Relaxed structures: P21/c SrNb2O6(010) on Pnma BaCl2(101)

2 cells of SrNb2O6(010) on 3 of BaCl2(101), with [101] along [1-1-1]; the film is strained by +4.9% and −2.6% in the plane and −1.2% along its normal. The learned potential PET-MAD placed the film on the substrate, for up to three pairs of terminations. DFT then relaxed up to 6 Å on each side of the interface, with the rest of the substrate held and the rest of the film rigid, and the same atoms of each slab alone.

The interface (36 Ba, 72 Cl, 56 Nb, 168 O and 28 Sr atoms), relaxed in r2SCAN+rVV10:
360
Lattice="4.7076 12.2467 0 -14.1229 0 0 0 0 51.2" pbc="T T F"
Cl -10.578 1.427 6.57
Cl -5.871 1.427 6.57
Cl -1.163 1.427 6.57
Cl -8.242 6.032 7.811
Cl -3.534 6.032 7.811
Cl 1.173 6.032 7.811
Ba -10.596 4.117 7.878
Ba -5.888 4.117 7.878
Ba -1.181 4.117 7.878
Cl -10.592 9.114 8.787
Cl -5.885 9.114 8.787
Cl -1.177 9.114 8.787
Ba -5.886 12.162 9.126
Ba -1.179 12.162 9.126
Ba 3.529 12.162 9.126
Cl -12.946 2.411 9.185
Cl -8.239 2.411 9.185
Cl -3.531 2.411 9.185
Ba -8.24 7.899 10.466
Ba -3.533 7.899 10.466
Ba 1.175 7.899 10.466
Cl -10.596 5.281 10.741
Cl -5.888 5.281 10.741
Cl -1.18 5.281 10.741
Cl -8.239 11.14 10.998
Cl -3.531 11.14 10.998
Cl 1.176 11.14 10.998
Cl -10.593 1.611 11.646
Cl -5.886 1.611 11.646
Cl -1.178 1.611 11.646
Ba -8.243 3.507 12.171
Ba -3.536 3.507 12.171
Ba 1.172 3.507 12.171
Cl -10.592 8.716 12.423
Cl -5.885 8.716 12.423
Cl -1.177 8.716 12.423
Cl -8.238 6.276 13.321
Cl -3.531 6.276 13.321
Cl 1.177 6.276 13.321
Ba -5.885 11.503 13.668
Ba -1.177 11.503 13.668
Ba 3.531 11.503 13.668
Cl -12.946 1.156 14.154
Cl -8.238 1.156 14.154
Cl -3.531 1.156 14.154
Cl -10.592 3.903 14.672
Cl -5.885 3.903 14.672
Cl -1.177 3.903 14.672
Cl -8.238 9.731 15.028
Cl -3.531 9.731 15.028
Cl 1.177 9.731 15.028
Ba -10.592 7.103 15.098
Ba -5.885 7.103 15.098
Ba -1.177 7.103 15.098
Cl -10.592 0.264 16.735
Cl -5.885 0.264 16.735
Cl -1.177 0.264 16.735
Ba -12.946 2.892 16.665
Ba -8.238 2.892 16.665
Ba -3.531 2.892 16.665
Cl -8.238 6.092 17.091
Cl -3.531 6.092 17.091
Cl 1.177 6.092 17.091
Cl -10.592 8.839 17.609
Cl -5.885 8.839 17.609
Cl -1.177 8.839 17.609
Ba -8.238 10.738 18.095
Ba -3.531 10.738 18.095
Ba 1.177 10.738 18.095
Cl -10.592 3.718 18.442
Cl -5.885 3.718 18.442
Cl -1.177 3.718 18.442
Cl -8.241 1.267 19.305
Cl -12.975 1.232 19.375
Cl -3.442 1.238 19.359
Ba -1.228 6.482 19.581
Ba -10.521 6.558 19.604
Ba -5.974 6.515 19.677
Cl -3.569 8.343 19.991
Cl -8.207 8.542 20.23
Cl 1.145 8.248 20.545
Cl -5.888 11.137 20.721
Cl 1.226 4.48 20.76
Cl -1.042 11.105 20.832
Cl -3.586 4.609 20.904
Ba -5.903 2.09 21.148
Cl -8.402 4.765 21.066
Ba -10.54 2.063 21.225
Ba -1.12 2.123 21.314
Cl 3.47 11.21 21.374
Ba -3.485 9.993 22.471
Cl -1.617 7.2 22.644
Cl -10.285 7.691 22.616
Cl -5.778 7.653 22.728
Cl -8.185 0.874 22.875
Cl -12.834 1.156 23.084
Cl -3.552 1.487 23.065
Ba -8.088 10.301 23.059
Ba 1.242 6.108 23.185
Ba 1.034 10.706 23.337
Cl -6.419 3.673 23.703
Ba -3.852 5.096 23.941
Ba -8.202 6.072 24.055
Cl -0.783 4.145 24.243
Cl -10.797 4.027 24.439
Cl -5.391 11.043 24.527
Cl -1.682 9.737 24.905
Cl 1.622 8.253 25.08
O -7.845 9.294 25.652
O -0.902 0.375 25.759
O -3.228 3.282 25.813
O -5.599 6.405 25.799
O 1.219 11.161 25.951
O -9.859 7.251 26.073
O -2.756 6.004 26.156
O -7.613 12.042 26.183
O -5.521 1.297 26.258
O -8.191 4.835 26.337
Sr -9.52 1.607 26.727
Nb -1.883 4.333 26.819
Nb -6.624 10.541 26.756
Nb -13.637 1.195 26.852
Nb -4.228 7.351 26.916
Sr -0.382 7.673 26.889
O -5.207 8.951 26.922
O 3.812 10.107 26.9
O -0.529 2.819 27.026
Nb -9.052 8.541 27.008
Nb 2.616 11.643 26.95
Nb -4.409 2.381 27.095
O -5.493 4.072 27.179
Sr -10.845 5.25 27.182
Nb -6.757 5.494 27.196
Sr -1.447 11.4 27.209
O -3.006 1.132 27.635
O -11.917 1.941 27.626
O -0.466 5.414 27.654
O -7.653 7.28 27.655
O -5.26 11.601 27.663
O -2.623 8.071 27.754
O -7.626 10.009 28.2
O -0.201 0.379 28.299
O -2.826 3.941 28.312
O -7.72 0.773 28.417
O -9.725 3.356 28.418
O -4.954 6.553 28.363
O 1.727 6.874 28.421
O -0.358 9.515 28.451
O -12.462 4.179 28.933
O -9.981 8.459 28.906
O -3.069 10.323 28.946
O 2.123 11.06 28.875
O -5.258 2.327 29.006
O -7.242 4.969 29.067
Sr -1.574 2.112 29.526
Nb -11.478 2.447 29.514
Nb 0.405 5.448 29.484
O -9.991 5.83 29.503
Sr -6.312 8.267 29.548
Nb -4.332 11.589 29.482
O -0.583 11.956 29.534
Nb -2.071 8.613 29.599
O -10.337 0.972 29.826
Nb -8.876 4.364 29.841
O -0.917 7.114 29.781
Nb 0.582 10.509 29.809
Nb -6.599 1.365 29.893
Sr -4.679 4.643 29.914
Nb 2.832 7.499 29.856
Sr -9.409 10.756 29.893
O -13.035 1.964 30.472
O -7.776 2.688 30.481
O -0.811 4.41 30.486
O -3.643 8.111 30.503
O 1.664 8.834 30.454
O -5.543 10.532 30.472
O -10.509 3.459 30.88
O 1.534 6.13 30.901
O -1.094 9.588 30.928
O -3.189 12.242 30.906
O -1.122 0.413 31.244
O -3.181 3.031 31.234
O -5.829 6.536 31.244
O -7.889 9.154 31.234
O -5.548 1.341 31.687
O -8.342 5.013 31.688
O -3.087 5.742 31.676
O -10.255 7.464 31.687
O 1.074 11.137 31.688
O -7.795 11.866 31.676
Nb -13.576 1.33 32.338
Sr -9.362 1.632 32.259
O -5.608 4.037 32.272
Nb -1.892 4.447 32.268
Nb -4.161 7.453 32.338
Sr 0.053 7.755 32.259
O 3.808 10.16 32.272
Nb -6.6 10.571 32.268
Nb -6.738 5.493 32.584
Nb 2.678 11.616 32.584
Nb -4.298 2.375 32.655
O -0.58 2.789 32.652
Sr -10.949 5.191 32.656
Nb -9.006 8.498 32.655
O -5.287 8.912 32.652
Sr -1.534 11.314 32.656
O -3.098 1.083 33.245
O -11.967 1.809 33.231
O -0.635 5.481 33.234
O -7.805 7.206 33.245
O -2.552 7.932 33.231
O -5.343 11.604 33.234
O -0.355 0.287 33.679
O -3.006 3.792 33.689
O -5.063 6.41 33.679
O -7.714 9.915 33.689
O -7.713 0.732 33.993
O -9.772 3.349 34.002
O 1.702 6.855 33.993
O -0.357 9.472 34.002
O -5.348 2.419 34.444
O -12.515 4.144 34.438
O -7.261 4.872 34.448
O -10.056 8.542 34.444
O -3.1 10.268 34.438
O 2.154 10.996 34.448
Sr -1.533 2.133 35.025
Nb 0.407 5.438 35.027
O -9.996 5.847 35.031
Sr -6.241 8.256 35.025
Nb -4.301 11.562 35.027
O -0.581 11.97 35.031
Nb -11.445 2.431 35.095
Nb -2.03 8.555 35.095
Nb -8.865 4.387 35.344
Nb 0.551 10.51 35.344
O -10.317 0.972 35.411
Nb -6.598 1.38 35.413
Sr -4.656 4.694 35.419
O -0.901 7.096 35.411
Nb 2.817 7.503 35.413
Sr -9.363 10.817 35.419
O -13.048 1.952 35.993
O -7.793 2.682 36.004
O -0.841 4.402 35.997
O -3.633 8.076 35.993
O 1.622 8.806 36.004
O -5.548 10.526 35.997
O -10.539 3.472 36.436
O 1.528 6.093 36.446
O -1.123 9.595 36.436
O -3.179 12.216 36.446
O -1.122 0.413 36.765
O -3.181 3.031 36.755
O -5.829 6.536 36.765
O -7.889 9.154 36.755
O -5.548 1.341 37.208
O -8.342 5.013 37.209
O -3.087 5.742 37.197
O -10.255 7.464 37.208
O 1.074 11.137 37.209
O -7.795 11.866 37.197
Sr -9.362 1.632 37.78
O -5.608 4.037 37.793
Nb -1.892 4.447 37.789
Sr 0.053 7.755 37.78
O 3.808 10.16 37.793
Nb -6.6 10.571 37.789
Nb -13.576 1.33 37.859
Nb -4.161 7.453 37.859
Nb -6.738 5.493 38.105
Nb 2.678 11.616 38.105
Nb -4.298 2.375 38.176
O -0.58 2.789 38.173
Sr -10.949 5.191 38.177
Nb -9.006 8.498 38.176
O -5.287 8.912 38.173
Sr -1.534 11.314 38.177
O -3.098 1.083 38.766
O -11.967 1.809 38.752
O -0.635 5.481 38.755
O -7.805 7.206 38.766
O -2.552 7.932 38.752
O -5.343 11.604 38.755
O -0.355 0.287 39.2
O -3.006 3.792 39.21
O -5.063 6.41 39.2
O -7.714 9.915 39.21
O -7.696 0.698 39.539
O -9.793 3.39 39.545
O 1.72 6.822 39.539
O -0.377 9.514 39.545
O -5.361 2.432 39.971
O 1.571 4.125 39.979
O -7.288 4.856 39.952
O -10.069 8.556 39.971
O -3.137 10.248 39.979
O 2.127 10.979 39.952
Sr -1.454 2.169 40.574
Nb -11.478 2.44 40.601
Nb 0.391 5.46 40.557
Sr -6.161 8.293 40.574
Nb -2.063 8.563 40.601
Nb -4.317 11.584 40.557
O -10.017 5.836 40.752
O -0.602 11.959 40.752
O -10.3 1.002 40.905
Nb -8.814 4.342 40.923
Sr -4.548 4.728 40.911
O -0.885 7.125 40.905
Nb 0.601 10.465 40.923
Sr -9.256 10.851 40.911
Nb -6.563 1.379 40.964
Nb 2.852 7.502 40.964
O -13.035 1.829 41.474
O -7.872 2.624 41.483
O -0.941 4.5 41.465
O -3.619 7.952 41.474
O 1.544 8.748 41.483
O -5.648 10.623 41.465
O -10.603 3.42 41.997
O 1.469 6.066 42.034
O -1.188 9.544 41.997
O -3.238 12.189 42.034
O -1.333 0.199 42.09
O -3.329 2.849 42.118
O -6.04 6.322 42.09
O -8.036 8.972 42.118
O -5.772 1.428 42.83
O -8.405 4.783 42.846
O -3.135 5.705 42.836
O -10.48 7.551 42.83
O 1.011 10.906 42.846
O -7.842 11.828 42.836
Sr -9.529 1.553 43.204
Sr -0.113 7.676 43.204
Nb -13.407 1.306 43.438
O -0.595 2.776 43.354
Nb -1.715 4.383 43.422
Sr -10.772 5.272 43.429
Nb -3.992 7.429 43.438
O -5.303 8.9 43.354
Nb -6.423 10.507 43.422
Sr -1.357 11.396 43.429
Nb -4.221 2.452 43.633
Nb -6.664 5.617 43.618
Nb -8.928 8.576 43.633
Nb 2.751 11.74 43.618
O -5.74 3.948 43.692
O 3.675 10.071 43.692
O -11.988 2.046 44.211
O -0.642 5.527 44.248
O -2.573 8.17 44.211
O -5.35 11.65 44.248
O -3.457 0.834 44.29
O -8.165 6.957 44.29
O -0.565 0.381 44.619
O -3.038 3.61 44.63
O -5.273 6.504 44.619
O -7.746 9.734 44.63

The strained slab of P21/c SrNb2O6(010) alone (56 Nb, 168 O and 28 Sr atoms), relaxed in r2SCAN+rVV10:
252
Lattice="4.7076 12.2467 0 -14.1229 0 0 0 0 32" pbc="T T F"
O -0.9 0.359 6.569
O -3.137 3.17 6.622
O -5.778 6.453 6.573
O -7.926 9.333 6.575
O -2.955 5.945 6.936
O -7.436 12.107 6.912
O -5.515 1.275 7.022
O -8.392 4.787 7.042
O -10.412 7.493 7.042
O 1.132 11.025 7.008
O -5.24 9.009 7.459
Nb 0.48 1.253 7.621
O -0.441 2.878 7.561
Nb -2.034 4.449 7.605
Nb -4.334 7.316 7.592
Nb -6.711 10.493 7.576
Sr 1.595 8.716 7.726
Sr -9.571 1.514 7.822
Nb -4.492 2.482 7.822
O -5.635 4.04 7.816
Nb -6.944 5.512 7.788
Nb -9.176 8.576 7.823
O 3.702 10.145 7.798
Nb 2.55 11.819 7.809
Sr -1.385 11.357 8.021
Sr -10.792 5.251 8.055
O -11.942 1.989 8.416
O -7.873 7.234 8.415
O -3.033 1.168 8.479
O -0.543 5.39 8.461
O -2.716 8.05 8.502
O -5.203 11.481 8.45
O -0.265 0.468 9.083
O -2.931 3.98 9.101
O -5.059 6.592 9.078
O -7.669 10.042 9.06
O -7.683 0.738 9.208
O 1.755 6.831 9.229
O -0.3 9.459 9.194
O -9.75 3.38 9.256
O -12.476 4.177 9.742
O -10.072 8.465 9.731
O -3.026 10.314 9.735
O 2.078 11.015 9.688
O -5.286 2.36 9.774
O -7.287 4.964 9.757
Nb 0.337 5.467 10.207
Nb -11.504 2.481 10.346
O -9.983 5.822 10.341
Sr -6.388 8.22 10.342
Nb -2.059 8.507 10.257
Nb -4.314 11.526 10.283
O -0.598 11.959 10.296
Sr -1.603 2.156 10.355
O -10.325 0.98 10.502
Nb -8.83 4.362 10.64
Nb 0.513 10.473 10.648
Nb -6.582 1.357 10.679
Sr -4.729 4.687 10.684
O -0.913 7.068 10.659
Sr -9.473 10.779 10.676
Nb 2.812 7.436 10.754
O -13.057 1.95 11.275
O -7.772 2.687 11.269
O -0.824 4.405 11.268
O -3.598 8.072 11.281
O 1.648 8.815 11.253
O -5.549 10.499 11.271
O -10.53 3.432 11.708
O 1.533 6.115 11.696
O -1.085 9.577 11.657
O -3.198 12.24 11.701
O -1.128 0.409 12.042
O -3.188 3.027 12.033
O -5.836 6.532 12.042
O -7.895 9.15 12.033
O -5.554 1.337 12.485
O -8.348 5.009 12.486
O -3.094 5.738 12.474
O -10.262 7.46 12.485
O 1.067 11.132 12.486
O -7.801 11.861 12.474
Nb -13.583 1.326 13.137
Sr -9.369 1.627 13.057
O -5.614 4.033 13.07
Nb -1.899 4.443 13.066
Nb -4.168 7.449 13.137
Sr 0.046 7.75 13.057
O 3.801 10.156 13.07
Nb -6.606 10.566 13.066
Nb -6.744 5.488 13.382
Nb 2.671 11.612 13.382
Nb -4.305 2.37 13.453
O -0.586 2.785 13.45
Sr -10.956 5.186 13.454
Nb -9.012 8.494 13.453
O -5.294 8.908 13.45
Sr -1.54 11.31 13.454
O -3.104 1.079 14.043
O -11.974 1.804 14.029
O -0.642 5.477 14.032
O -7.812 7.202 14.043
O -2.559 7.928 14.029
O -5.35 11.6 14.032
O -0.362 0.283 14.477
O -3.013 3.788 14.487
O -5.069 6.406 14.477
O -7.72 9.911 14.487
O -7.72 0.728 14.791
O -9.779 3.345 14.8
O 1.695 6.851 14.791
O -0.363 9.468 14.8
O -5.355 2.414 15.243
O -12.522 4.14 15.236
O -7.268 4.868 15.246
O -10.062 8.538 15.243
O -3.107 10.263 15.236
O 2.148 10.992 15.246
Sr -1.54 2.128 15.823
Nb 0.4 5.434 15.825
O -10.003 5.843 15.829
Sr -6.247 8.252 15.823
Nb -4.307 11.557 15.825
O -0.588 11.966 15.829
Nb -11.452 2.427 15.893
Nb -2.037 8.55 15.893
Nb -8.871 4.383 16.142
Nb 0.544 10.506 16.142
O -10.323 0.968 16.209
Nb -6.605 1.376 16.212
Sr -4.662 4.689 16.218
O -0.908 7.091 16.209
Nb 2.811 7.499 16.212
Sr -9.37 10.813 16.218
O -13.055 1.948 16.792
O -7.799 2.678 16.802
O -0.847 4.398 16.795
O -3.64 8.071 16.792
O 1.616 8.801 16.802
O -5.555 10.521 16.795
O -10.545 3.467 17.235
O 1.522 6.089 17.244
O -1.13 9.591 17.235
O -3.186 12.212 17.244
O -1.128 0.409 17.563
O -3.188 3.027 17.554
O -5.836 6.532 17.563
O -7.895 9.15 17.554
O -5.554 1.337 18.006
O -8.348 5.009 18.007
O -3.094 5.738 17.995
O -10.262 7.46 18.006
O 1.067 11.132 18.007
O -7.801 11.861 17.995
Sr -9.369 1.627 18.578
O -5.614 4.033 18.591
Nb -1.899 4.443 18.587
Sr 0.046 7.75 18.578
O 3.801 10.156 18.591
Nb -6.606 10.566 18.587
Nb -13.583 1.326 18.658
Nb -4.168 7.449 18.658
Nb -6.744 5.488 18.903
Nb 2.671 11.612 18.903
Nb -4.305 2.37 18.974
O -0.586 2.785 18.971
Sr -10.956 5.186 18.975
Nb -9.012 8.494 18.974
O -5.294 8.908 18.971
Sr -1.54 11.31 18.975
O -3.104 1.079 19.564
O -11.974 1.804 19.55
O -0.642 5.477 19.553
O -7.812 7.202 19.564
O -2.559 7.928 19.55
O -5.35 11.6 19.553
O -0.362 0.283 19.998
O -3.013 3.788 20.008
O -5.069 6.406 19.998
O -7.72 9.911 20.008
O -7.702 0.694 20.337
O -9.799 3.386 20.343
O 1.713 6.817 20.337
O -0.384 9.509 20.343
O -5.368 2.428 20.769
O 1.564 4.12 20.777
O -7.295 4.852 20.75
O -10.076 8.551 20.769
O -3.144 10.243 20.777
O 2.12 10.975 20.75
Sr -1.46 2.165 21.372
Nb -11.485 2.435 21.399
Nb 0.384 5.456 21.355
Sr -6.168 8.288 21.372
Nb -2.07 8.559 21.399
Nb -4.324 11.579 21.355
O -10.024 5.832 21.55
O -0.609 11.955 21.55
O -10.307 0.998 21.703
Nb -8.821 4.337 21.722
Sr -4.555 4.723 21.709
O -0.891 7.121 21.703
Nb 0.595 10.461 21.722
Sr -9.263 10.847 21.709
Nb -6.57 1.375 21.762
Nb 2.845 7.498 21.762
O -13.041 1.824 22.272
O -7.878 2.62 22.281
O -0.947 4.495 22.263
O -3.626 7.948 22.272
O 1.537 8.743 22.281
O -5.655 10.619 22.263
O -10.61 3.416 22.795
O 1.463 6.062 22.832
O -1.195 9.539 22.795
O -3.245 12.185 22.832
O -1.339 0.195 22.888
O -3.335 2.844 22.916
O -6.047 6.318 22.888
O -8.043 8.968 22.916
O -5.779 1.423 23.629
O -8.411 4.779 23.644
O -3.141 5.7 23.634
O -10.486 7.547 23.629
O 1.004 10.902 23.644
O -7.849 11.824 23.634
Sr -9.535 1.549 24.002
Sr -0.12 7.672 24.002
Nb -13.414 1.302 24.236
O -0.602 2.772 24.152
Nb -1.722 4.379 24.22
Sr -10.779 5.268 24.228
Nb -3.998 7.425 24.236
O -5.31 8.895 24.152
Nb -6.429 10.502 24.22
Sr -1.363 11.391 24.228
Nb -4.227 2.448 24.432
Nb -6.671 5.613 24.416
Nb -8.935 8.571 24.432
Nb 2.744 11.736 24.416
O -5.747 3.944 24.49
O 3.668 10.067 24.49
O -11.995 2.042 25.009
O -0.649 5.522 25.046
O -2.579 8.166 25.009
O -5.357 11.646 25.046
O -3.464 0.829 25.088
O -8.171 6.953 25.088
O -0.572 0.376 25.417
O -3.045 3.606 25.429
O -5.279 6.5 25.417
O -7.753 9.729 25.429
